Relaxed structures from a DFT study of Au on Si's site in SiC (P63mc)

They can include metastable forms and reference structures, such as a clean host or a free molecule. Learned potentials proposed many of the starting structures, and made any amorphous part.

A periodic cell (AuC200Si199, charge +1, net moment 2 μB), relaxed in HSE06:
400
Lattice="15.3638 0 0 -7.6819 13.3055 0 0 0 20.1123" pbc="T T T"
C 0 -0.001 1.882
C 6.146 -0.001 1.882
C 9.217 -0.001 1.882
C 1.539 2.659 1.88
C 4.614 2.663 1.877
C 7.682 2.662 1.882
C 10.749 2.663 1.877
C 13.824 2.659 1.88
C 0 5.323 1.88
C 3.076 5.324 1.88
C 6.146 5.323 1.884
C 9.217 5.323 1.884
C 12.287 5.323 1.88
C -4.611 7.984 1.884
C -1.54 7.985 1.879
C 1.539 7.985 1.879
C 4.61 7.984 1.884
C 7.682 7.984 1.885
C -6.146 10.645 1.885
C -3.073 10.643 1.883
C 0 10.644 1.883
C 3.073 10.643 1.883
C 6.146 10.645 1.885
C -4.608 13.301 1.878
C 4.608 13.301 1.877
Si 0 1.772 2.501
Si 3.083 1.769 2.492
Si 6.148 1.773 2.507
Si 9.215 1.773 2.507
Si 12.28 1.769 2.492
Si -1.543 4.436 2.495
Si 1.542 4.436 2.494
Si 4.612 4.435 2.508
Si 7.682 4.435 2.511
Si 10.751 4.435 2.508
Si -3.075 7.097 2.508
Si 0 7.103 2.491
Si 3.075 7.097 2.508
Si 6.146 7.097 2.512
Si 9.217 7.097 2.512
Si -4.61 9.758 2.511
Si -1.537 9.758 2.508
Si 1.536 9.758 2.508
Si 4.609 9.758 2.511
Si 7.682 9.758 2.512
Si -6.145 12.418 2.509
Si -3.071 12.417 2.507
Si 0 12.418 2.509
Si 3.07 12.417 2.507
Si 6.145 12.418 2.509
C 0 1.776 4.4
C 3.094 1.764 4.378
C 6.15 1.771 4.4
C 9.214 1.771 4.4
C 12.269 1.763 4.378
C -1.544 4.437 4.391
C 1.544 4.437 4.391
C 4.611 4.434 4.404
C 7.682 4.435 4.405
C 10.752 4.434 4.404
C -3.075 7.096 4.404
C 0 7.113 4.385
C 3.074 7.097 4.404
C 6.146 7.097 4.405
C 9.217 7.097 4.405
C -4.61 9.758 4.405
C -1.537 9.758 4.402
C 1.536 9.758 4.402
C 4.61 9.758 4.405
C 7.682 9.759 4.406
C -6.146 12.421 4.405
C -3.07 12.415 4.401
C 0 12.416 4.403
C 3.069 12.415 4.401
C 6.145 12.421 4.405
Si 0 0.001 5.022
Si 1.557 2.656 4.971
Si 4.619 2.66 5.019
Si 7.682 2.66 5.023
Si 10.744 2.659 5.019
Si 13.806 2.655 4.972
Si 0 5.327 4.955
Si 3.08 5.325 5.02
Si 6.148 5.324 5.025
Si 9.215 5.323 5.025
Si 12.284 5.324 5.021
Si -1.541 7.986 5.016
Si 1.541 7.986 5.016
Si 4.612 7.986 5.025
Si 7.682 7.985 5.026
Si 10.751 7.985 5.025
Si -6.146 10.645 5.025
Si -3.073 10.644 5.022
Si 0 10.644 5.023
Si 3.073 10.644 5.022
Si 6.146 10.646 5.025
Si -4.604 13.302 5.015
Si -1.535 13.304 5.023
Si 1.534 13.304 5.023
Si 4.603 13.302 5.015
C 1.739 2.585 6.825
C 13.623 2.582 6.826
C 0.002 5.503 6.823
C -0.001 0.008 6.915
C 4.645 2.657 6.908
C 7.682 2.658 6.91
C 10.718 2.657 6.909
C 3.086 5.325 6.912
C 6.15 5.325 6.913
C 9.213 5.325 6.913
C 12.278 5.324 6.913
C -1.538 7.996 6.907
C 1.539 7.996 6.907
C 4.613 7.987 6.913
C 7.682 7.987 6.913
C 10.751 7.987 6.913
C -6.147 10.648 6.913
C -3.069 10.645 6.909
C 0 10.642 6.911
C 3.069 10.645 6.909
C 6.146 10.648 6.913
C -4.591 13.296 6.906
C -1.532 13.302 6.911
C 1.532 13.301 6.911
C 4.59 13.295 6.906
Si 4.623 0.886 7.544
Si 7.682 0.886 7.542
Si 10.741 0.886 7.544
Au -0.001 3.529 7.522
Si 6.163 3.553 7.545
Si 9.201 3.552 7.545
Si 4.623 6.217 7.545
Si 7.682 6.215 7.544
Si 10.741 6.216 7.545
Si -3.084 8.875 7.547
Si 0 8.875 7.547
Si 3.084 8.875 7.547
Si 6.149 8.874 7.544
Si 9.215 8.873 7.544
Si -4.608 11.522 7.546
Si -1.534 11.531 7.543
Si 1.534 11.531 7.543
Si 4.607 11.522 7.546
Si 7.682 11.53 7.545
Si 1.551 0.855 7.556
Si 13.811 0.854 7.556
Si 3.134 3.56 7.555
Si 12.229 3.558 7.555
Si -1.58 6.226 7.56
Si 1.58 6.228 7.559
C 1.54 0.888 9.439
C 4.612 0.887 9.435
C 7.682 0.887 9.434
C 10.751 0.887 9.435
C 13.822 0.888 9.439
C 3.082 3.548 9.439
C 12.281 3.548 9.44
C 6.149 3.55 9.436
C 9.214 3.55 9.436
C -1.538 6.209 9.44
C 1.537 6.209 9.439
C 4.611 6.211 9.436
C 7.682 6.212 9.435
C 10.753 6.211 9.436
C -3.074 8.87 9.435
C 0 8.869 9.435
C 3.074 8.871 9.435
C 6.146 8.873 9.435
C 9.218 8.873 9.435
C -4.608 11.531 9.435
C -1.536 11.531 9.434
C 1.536 11.531 9.434
C 4.608 11.531 9.435
C 7.682 11.535 9.435
C -0.001 3.545 9.655
Si -0.001 0 10.064
Si 6.148 -0.001 10.059
Si 9.215 -0.001 10.059
Si 1.569 2.649 10.094
Si 13.793 2.648 10.094
Si 4.62 2.659 10.063
Si 7.682 2.66 10.06
Si 10.743 2.659 10.063
Si 3.08 5.323 10.066
Si 6.148 5.324 10.06
Si 9.215 5.324 10.06
Si 12.284 5.323 10.066
Si 0 5.352 10.097
Si -1.538 7.99 10.062
Si 1.538 7.99 10.062
Si 4.612 7.985 10.06
Si 7.682 7.985 10.059
Si 10.752 7.985 10.06
Si -6.146 10.645 10.059
Si -3.072 10.645 10.059
Si 0 10.646 10.059
Si 3.071 10.645 10.059
Si 6.145 10.645 10.059
Si -4.602 13.302 10.062
Si 4.601 13.302 10.062
C 0 0.002 11.945
C 3.075 -0.001 11.945
C 6.146 -0.001 11.943
C 9.217 -0.001 11.943
C 12.288 -0.001 11.945
C 4.612 2.66 11.946
C 7.682 2.661 11.944
C 10.751 2.66 11.946
C -3.074 5.323 11.946
C 3.073 5.323 11.946
C 6.146 5.323 11.943
C 9.218 5.323 11.943
C -4.61 7.984 11.943
C -1.537 7.985 11.945
C 1.537 7.985 11.945
C 4.609 7.984 11.943
C 7.682 7.985 11.942
C -6.146 10.646 11.943
C -3.073 10.644 11.942
C 0 10.644 11.943
C 3.072 10.644 11.942
C 6.145 10.646 11.943
C 1.548 2.656 11.971
C 13.815 2.656 11.971
C 0 5.335 11.972
Si 0 1.772 12.583
Si 3.084 1.768 12.587
Si 6.148 1.773 12.575
Si 9.215 1.773 12.575
Si 12.279 1.768 12.587
Si -1.541 4.437 12.585
Si 1.54 4.437 12.585
Si 4.612 4.435 12.576
Si 7.682 4.435 12.574
Si 10.751 4.435 12.576
Si -3.075 7.098 12.575
Si 0 7.108 12.588
Si 3.074 7.098 12.575
Si 6.146 7.097 12.573
Si 9.217 7.097 12.573
Si -4.61 9.758 12.573
Si -1.537 9.76 12.574
Si 1.537 9.76 12.574
Si 4.609 9.758 12.573
Si 7.682 9.758 12.573
Si -6.145 12.418 12.575
Si -3.071 12.417 12.574
Si 0 12.418 12.573
Si 3.07 12.417 12.574
Si 6.144 12.418 12.575
C 0 1.774 14.47
C 3.077 1.772 14.472
C 6.146 1.773 14.464
C 9.217 1.773 14.464
C 12.286 1.772 14.472
C -1.538 4.436 14.471
C 1.537 4.436 14.471
C 4.609 4.435 14.465
C 7.682 4.435 14.463
C 10.754 4.435 14.465
C -3.073 7.097 14.465
C 0 7.101 14.472
C 3.073 7.097 14.465
C 6.146 7.097 14.463
C 9.218 7.097 14.463
C -4.61 9.758 14.463
C -1.537 9.758 14.463
C 1.536 9.758 14.463
C 4.609 9.758 14.463
C 7.682 9.758 14.463
C -6.145 12.419 14.464
C -3.072 12.418 14.464
C 0 12.418 14.463
C 3.072 12.418 14.464
C 6.145 12.419 14.464
Si 0 -0.001 15.087
Si 6.146 -0.001 15.085
Si 9.217 -0.001 15.085
Si 1.538 2.66 15.089
Si 4.612 2.661 15.088
Si 7.682 2.661 15.085
Si 10.751 2.661 15.088
Si 13.825 2.66 15.089
Si 0 5.324 15.089
Si 3.075 5.323 15.088
Si 6.146 5.323 15.085
Si 9.217 5.323 15.085
Si 12.289 5.323 15.088
Si -4.61 7.984 15.085
Si -1.538 7.986 15.088
Si 1.538 7.986 15.088
Si 4.61 7.984 15.085
Si 7.682 7.984 15.085
Si -6.146 10.644 15.085
Si -3.073 10.644 15.085
Si 0 10.645 15.085
Si 3.073 10.644 15.085
Si 6.145 10.644 15.085
Si -4.608 13.303 15.088
Si 4.607 13.303 15.088
C 0 -0.001 16.971
C 3.073 -0.001 16.972
C 6.146 0 16.97
C 9.218 0 16.97
C 12.29 -0.001 16.972
C -1.537 2.661 16.972
C 1.537 2.661 16.972
C 4.61 2.662 16.972
C 7.682 2.661 16.969
C 10.753 2.662 16.972
C -3.074 5.323 16.971
C 0 5.323 16.972
C 3.074 5.323 16.971
C 6.146 5.323 16.969
C 9.217 5.323 16.969
C -4.61 7.984 16.97
C -1.538 7.984 16.972
C 1.537 7.984 16.972
C 4.61 7.984 16.97
C 7.682 7.984 16.97
C -6.146 10.644 16.97
C -3.073 10.644 16.969
C 0 10.644 16.97
C 3.073 10.644 16.969
C 6.146 10.644 16.97
Si 1.536 0.886 17.598
Si 4.61 0.887 17.597
Si 7.682 0.887 17.597
Si 10.754 0.887 17.597
Si 13.827 0.886 17.598
Si 0 3.548 17.597
Si 3.074 3.548 17.598
Si 6.147 3.549 17.597
Si 9.217 3.549 17.597
Si 12.29 3.548 17.598
Si -1.538 6.21 17.598
Si 1.537 6.21 17.598
Si 4.61 6.21 17.598
Si 7.682 6.21 17.598
Si 10.753 6.21 17.598
Si -3.074 8.871 17.598
Si 0 8.871 17.598
Si 3.074 8.871 17.598
Si 6.146 8.871 17.598
Si 9.218 8.871 17.598
Si -4.61 11.53 17.597
Si -1.537 11.531 17.597
Si 1.536 11.531 17.597
Si 4.609 11.53 17.597
Si 7.682 11.531 17.598
C 1.536 0.886 19.489
C 4.609 0.887 19.488
C 7.682 0.887 19.489
C 10.754 0.887 19.488
C 13.827 0.886 19.489
C 0 3.548 19.488
C 3.074 3.548 19.488
C 6.147 3.55 19.488
C 9.217 3.55 19.488
C 12.29 3.548 19.488
C -1.538 6.209 19.489
C 1.537 6.209 19.489
C 4.611 6.21 19.489
C 7.682 6.21 19.49
C 10.753 6.21 19.489
C -3.075 8.87 19.489
C 0 8.87 19.489
C 3.074 8.87 19.489
C 6.146 8.871 19.49
C 9.218 8.871 19.49
C -4.61 11.529 19.488
C -1.537 11.531 19.489
C 1.536 11.531 19.489
C 4.609 11.529 19.488
C 7.682 11.531 19.49
Si 0 -0.001 20.107
Si 6.146 0 20.107
Si 9.217 0 20.107
Si 1.537 2.66 20.104
Si 4.612 2.662 20.104
Si 7.682 2.662 20.108
Si 10.751 2.662 20.104
Si 13.826 2.66 20.104
Si 0 5.322 20.103
Si 3.075 5.323 20.105
Si 6.146 5.323 20.109
Si 9.217 5.323 20.109
Si 12.288 5.323 20.105
Si -4.611 7.984 20.109
Si -1.538 7.984 20.104
Si 1.538 7.984 20.104
Si 4.61 7.984 20.109
Si 7.682 7.984 20.11
Si -6.146 10.644 20.109
Si -3.073 10.644 20.108
Si 0 10.644 20.108
Si 3.073 10.644 20.108
Si 6.145 10.644 20.109
Si -4.609 13.303 20.104
Si 4.608 13.303 20.104

A periodic cell (AuC200Si199, net moment 3 μB), relaxed in HSE06:
400
Lattice="15.3638 0 0 -7.6819 13.3055 0 0 0 20.1123" pbc="T T T"
Si 6.146 5.323 -0.001
Si 9.218 5.323 -0.001
Si -4.61 7.984 -0.001
Si 4.61 7.984 -0.001
Si 7.682 7.984 -0.001
Si -6.146 10.644 -0.001
Si 6.145 10.644 -0.001
C 6.146 0 1.882
C 9.218 0 1.882
C 1.538 2.66 1.881
C 4.613 2.663 1.877
C 7.682 2.662 1.882
C 10.75 2.663 1.877
C 13.825 2.66 1.881
C -3.075 5.323 1.882
C 0 5.325 1.881
C 3.074 5.323 1.882
C 6.146 5.323 1.885
C 9.218 5.323 1.885
C -4.61 7.984 1.885
C -1.54 7.987 1.877
C 1.54 7.987 1.877
C 4.609 7.984 1.885
C 7.682 7.984 1.885
C -6.146 10.644 1.885
C -3.074 10.644 1.882
C 0 10.645 1.882
C 3.073 10.644 1.882
C 6.145 10.644 1.885
C -7.682 13.304 1.882
C -4.609 13.301 1.877
C 4.608 13.301 1.877
Si 0 1.772 2.507
Si 3.081 1.769 2.498
Si 6.147 1.774 2.51
Si 9.217 1.774 2.51
Si 12.282 1.769 2.498
Si -1.539 4.437 2.507
Si 1.538 4.437 2.507
Si 4.609 4.435 2.512
Si 7.682 4.435 2.513
Si 10.754 4.435 2.512
Si -3.073 7.097 2.512
Si 0 7.106 2.498
Si 3.073 7.097 2.512
Si 6.145 7.097 2.514
Si 9.218 7.097 2.514
Si -4.609 9.758 2.513
Si -1.537 9.759 2.51
Si 1.536 9.759 2.51
Si 4.609 9.758 2.513
Si 7.682 9.757 2.514
Si -6.145 12.418 2.512
Si -3.072 12.418 2.51
Si 0 12.419 2.511
Si 3.071 12.418 2.51
Si 6.145 12.418 2.512
C 0 1.772 4.399
C 3.092 1.763 4.379
C 6.149 1.773 4.401
C 9.214 1.773 4.401
C 12.272 1.763 4.378
C -1.539 4.436 4.399
C 1.538 4.437 4.399
C 4.609 4.435 4.405
C 7.682 4.435 4.405
C 10.754 4.435 4.405
C -3.073 7.097 4.405
C 0 7.119 4.379
C 3.072 7.097 4.405
C 6.145 7.096 4.406
C 9.218 7.096 4.406
C -4.609 9.758 4.405
C -1.537 9.761 4.401
C 1.537 9.761 4.401
C 4.609 9.758 4.405
C 7.682 9.758 4.406
C -6.145 12.419 4.405
C -3.07 12.416 4.401
C 0 12.419 4.403
C 3.07 12.416 4.401
C 6.145 12.419 4.405
Si 0 0 5.027
Si 6.146 0 5.024
Si 9.217 0 5.024
Si 1.552 2.652 4.989
Si 4.615 2.659 5.022
Si 7.682 2.661 5.025
Si 10.748 2.659 5.022
Si 13.811 2.652 4.989
Si -3.073 5.323 5.027
Si 0 5.341 4.989
Si 3.073 5.323 5.027
Si 6.146 5.322 5.027
Si 9.218 5.322 5.027
Si -4.609 7.984 5.027
Si -1.538 7.99 5.022
Si 1.537 7.99 5.022
Si 4.609 7.984 5.027
Si 7.682 7.984 5.027
Si -6.145 10.644 5.027
Si -3.072 10.645 5.025
Si 0 10.646 5.024
Si 3.072 10.645 5.025
Si 6.145 10.644 5.027
Si -4.604 13.302 5.022
Si 4.604 13.302 5.022
C 1.733 2.548 6.831
C 13.631 2.548 6.831
C 0 5.549 6.831
C 4.639 2.658 6.91
C 7.682 2.66 6.911
C 10.724 2.658 6.91
C 3.076 5.325 6.915
C 6.148 5.324 6.914
C 9.216 5.324 6.914
C 12.287 5.325 6.915
C -1.549 8.011 6.91
C 1.548 8.011 6.91
C 4.611 7.985 6.914
C 7.682 7.984 6.914
C 10.752 7.985 6.914
C -3.072 10.645 6.911
C 0 10.648 6.911
C 3.071 10.645 6.911
C 6.145 10.642 6.914
C 9.218 10.642 6.914
C -4.591 13.281 6.91
C -1.533 13.304 6.911
C 1.533 13.304 6.911
C 4.591 13.281 6.91
C 7.682 13.301 6.915
Si 1.552 0.854 7.547
Si 4.615 0.884 7.541
Si 7.682 0.886 7.541
Si 10.748 0.884 7.541
Si 13.811 0.854 7.547
Au 0 3.548 7.53
Si 6.157 3.55 7.543
Si 9.206 3.55 7.543
Si 3.109 3.551 7.547
Si 12.254 3.551 7.547
Si -1.557 6.24 7.547
Si 1.557 6.24 7.547
Si 4.613 6.212 7.543
Si 7.682 6.211 7.543
Si 10.751 6.212 7.543
Si -3.08 8.88 7.543
Si 0 8.878 7.541
Si 3.08 8.88 7.543
Si 6.147 8.87 7.543
Si 9.216 8.87 7.543
Si -4.605 11.521 7.543
Si -1.536 11.532 7.541
Si 1.535 11.532 7.541
Si 4.604 11.521 7.543
Si 7.682 11.527 7.543
C 1.54 0.884 9.438
C 4.61 0.886 9.435
C 7.682 0.887 9.434
C 10.753 0.886 9.435
C 13.823 0.884 9.437
C 3.077 3.546 9.438
C 6.148 3.549 9.436
C 9.216 3.549 9.436
C 12.286 3.546 9.437
C -1.537 6.214 9.437
C 1.537 6.214 9.437
C 4.609 6.21 9.435
C 7.682 6.21 9.435
C 10.754 6.21 9.435
C -3.075 8.872 9.436
C 0 8.872 9.435
C 3.074 8.872 9.436
C 6.146 8.87 9.435
C 9.218 8.87 9.435
C -4.609 11.529 9.436
C -1.537 11.532 9.434
C 1.536 11.532 9.434
C 4.608 11.529 9.436
C 7.682 11.531 9.435
C 0 3.548 9.66
Si 0 0 10.058
Si 6.146 0 10.056
Si 9.217 0 10.056
Si 1.559 2.648 10.087
Si 13.805 2.648 10.087
Si 4.613 2.66 10.058
Si 7.682 2.661 10.057
Si 10.75 2.66 10.058
Si -3.073 5.322 10.058
Si 0 5.348 10.087
Si 3.072 5.322 10.058
Si 6.146 5.323 10.057
Si 9.218 5.323 10.057
Si -4.61 7.984 10.057
Si -1.537 7.988 10.058
Si 1.537 7.988 10.058
Si 4.61 7.984 10.057
Si 7.682 7.984 10.056
Si -6.146 10.644 10.057
Si -3.073 10.645 10.057
Si 0 10.646 10.056
Si 3.072 10.645 10.057
Si 6.145 10.644 10.057
Si -4.606 13.303 10.058
Si 4.605 13.303 10.058
C 0 0 11.944
C 6.146 0 11.943
C 9.218 0 11.943
C 4.612 2.66 11.945
C 7.682 2.661 11.943
C 10.752 2.66 11.945
C -3.073 5.322 11.944
C 3.072 5.322 11.944
C 6.145 5.322 11.943
C 9.218 5.322 11.943
C -4.609 7.984 11.943
C -1.537 7.986 11.945
C 1.536 7.986 11.945
C 4.609 7.984 11.943
C 7.682 7.984 11.942
C -6.146 10.645 11.943
C -3.073 10.645 11.943
C 0 10.645 11.943
C 3.072 10.645 11.943
C 6.145 10.645 11.943
C -4.607 13.304 11.945
C 4.606 13.304 11.945
C 1.549 2.654 11.971
C 13.814 2.654 11.971
C 0 5.337 11.971
Si 0 1.772 12.58
Si 3.082 1.769 12.585
Si 6.147 1.774 12.572
Si 9.216 1.774 12.572
Si 12.282 1.769 12.585
Si -1.538 4.436 12.58
Si 1.538 4.436 12.58
Si 4.61 4.435 12.572
Si 7.682 4.435 12.571
Si 10.754 4.435 12.572
Si -3.073 7.097 12.572
Si 0 7.107 12.585
Si 3.072 7.097 12.572
Si 6.145 7.097 12.571
Si 9.218 7.097 12.571
Si -4.609 9.758 12.571
Si -1.537 9.759 12.572
Si 1.537 9.759 12.572
Si 4.609 9.758 12.571
Si 7.682 9.757 12.571
Si -6.145 12.418 12.572
Si -3.072 12.417 12.572
Si 0 12.419 12.571
Si 3.071 12.417 12.572
Si 6.145 12.418 12.572
C 0 1.773 14.47
C 3.077 1.772 14.473
C 6.146 1.774 14.464
C 9.217 1.774 14.464
C 12.286 1.772 14.473
C -1.538 4.436 14.47
C 1.537 4.436 14.47
C 4.609 4.435 14.464
C 7.682 4.435 14.463
C 10.754 4.435 14.464
C -3.073 7.097 14.464
C 0 7.102 14.473
C 3.072 7.097 14.464
C 6.145 7.097 14.463
C 9.218 7.097 14.462
C -4.609 9.758 14.463
C -1.537 9.759 14.464
C 1.536 9.759 14.464
C 4.609 9.758 14.463
C 7.682 9.757 14.463
C -6.145 12.419 14.464
C -3.072 12.418 14.464
C 0 12.419 14.463
C 3.072 12.418 14.464
C 6.145 12.419 14.464
Si 0 -0.001 15.086
Si 6.146 0 15.084
Si 9.218 0 15.084
Si 1.538 2.66 15.087
Si 4.611 2.661 15.087
Si 7.682 2.661 15.084
Si 10.752 2.661 15.087
Si 13.826 2.66 15.087
Si -3.074 5.323 15.086
Si 0 5.324 15.087
Si 3.074 5.323 15.086
Si 6.146 5.323 15.084
Si 9.218 5.323 15.084
Si -4.61 7.984 15.084
Si -1.538 7.986 15.087
Si 1.537 7.986 15.087
Si 4.609 7.984 15.084
Si 7.682 7.984 15.084
Si -6.146 10.644 15.084
Si -3.073 10.645 15.084
Si 0 10.645 15.084
Si 3.072 10.645 15.084
Si 6.145 10.644 15.084
Si -4.608 13.304 15.087
Si 4.608 13.304 15.087
C 0 -0.001 16.971
C 3.073 -0.001 16.972
C 6.146 0 16.969
C 9.218 0 16.969
C 12.291 -0.001 16.972
C -1.537 2.661 16.972
C 1.537 2.661 16.972
C 4.61 2.662 16.972
C 7.682 2.662 16.969
C 10.753 2.662 16.972
C -3.074 5.323 16.971
C 0 5.323 16.972
C 3.073 5.323 16.971
C 6.146 5.323 16.969
C 9.218 5.323 16.969
C -4.61 7.984 16.969
C -1.538 7.984 16.972
C 1.537 7.984 16.972
C 4.61 7.984 16.969
C 7.682 7.984 16.97
C -6.146 10.644 16.969
C -3.073 10.644 16.969
C 0 10.645 16.969
C 3.073 10.644 16.969
C 6.146 10.644 16.969
Si 1.536 0.887 17.599
Si 4.609 0.887 17.598
Si 7.682 0.888 17.598
Si 10.754 0.887 17.598
Si 13.827 0.887 17.599
Si 0 3.548 17.599
Si 3.073 3.549 17.599
Si 6.146 3.549 17.598
Si 9.217 3.549 17.598
Si 12.29 3.549 17.599
Si -1.537 6.21 17.598
Si 1.537 6.21 17.599
Si 4.61 6.21 17.598
Si 7.682 6.21 17.598
Si 10.754 6.21 17.598
Si -3.074 8.871 17.598
Si 0 8.871 17.598
Si 3.074 8.871 17.598
Si 6.146 8.87 17.598
Si 9.218 8.87 17.598
Si -4.61 11.53 17.598
Si -1.537 11.532 17.598
Si 1.536 11.532 17.598
Si 4.609 11.53 17.598
Si 7.682 11.531 17.598
C 1.536 0.886 19.489
C 4.609 0.887 19.488
C 7.682 0.888 19.489
C 10.754 0.887 19.488
C 13.827 0.886 19.489
C 0 3.548 19.489
C 3.073 3.549 19.489
C 6.147 3.55 19.488
C 9.217 3.55 19.488
C 12.29 3.549 19.489
C -1.537 6.21 19.489
C 1.537 6.21 19.489
C 4.61 6.21 19.49
C 7.682 6.21 19.49
C 10.753 6.21 19.49
C -3.075 8.871 19.488
C 0 8.871 19.488
C 3.074 8.871 19.488
C 6.146 8.87 19.49
C 9.218 8.87 19.49
C -4.61 11.53 19.488
C -1.537 11.531 19.489
C 1.536 11.531 19.489
C 4.609 11.53 19.488
C 7.682 11.531 19.49
Si 0 -0.001 20.109
Si 6.145 0 20.109
Si 9.218 0 20.109
Si -1.537 2.661 20.108
Si 1.537 2.661 20.108
Si 4.611 2.662 20.107
Si 7.682 2.662 20.109
Si 10.752 2.662 20.107
Si -3.074 5.323 20.109
Si 0 5.323 20.108
Si 3.073 5.323 20.109
Si -1.539 7.985 20.107
Si 1.538 7.985 20.107
Si -3.074 10.644 20.109
Si 0 10.645 20.109
Si 3.073 10.644 20.109
Si -4.609 13.303 20.107
Si 4.609 13.303 20.107
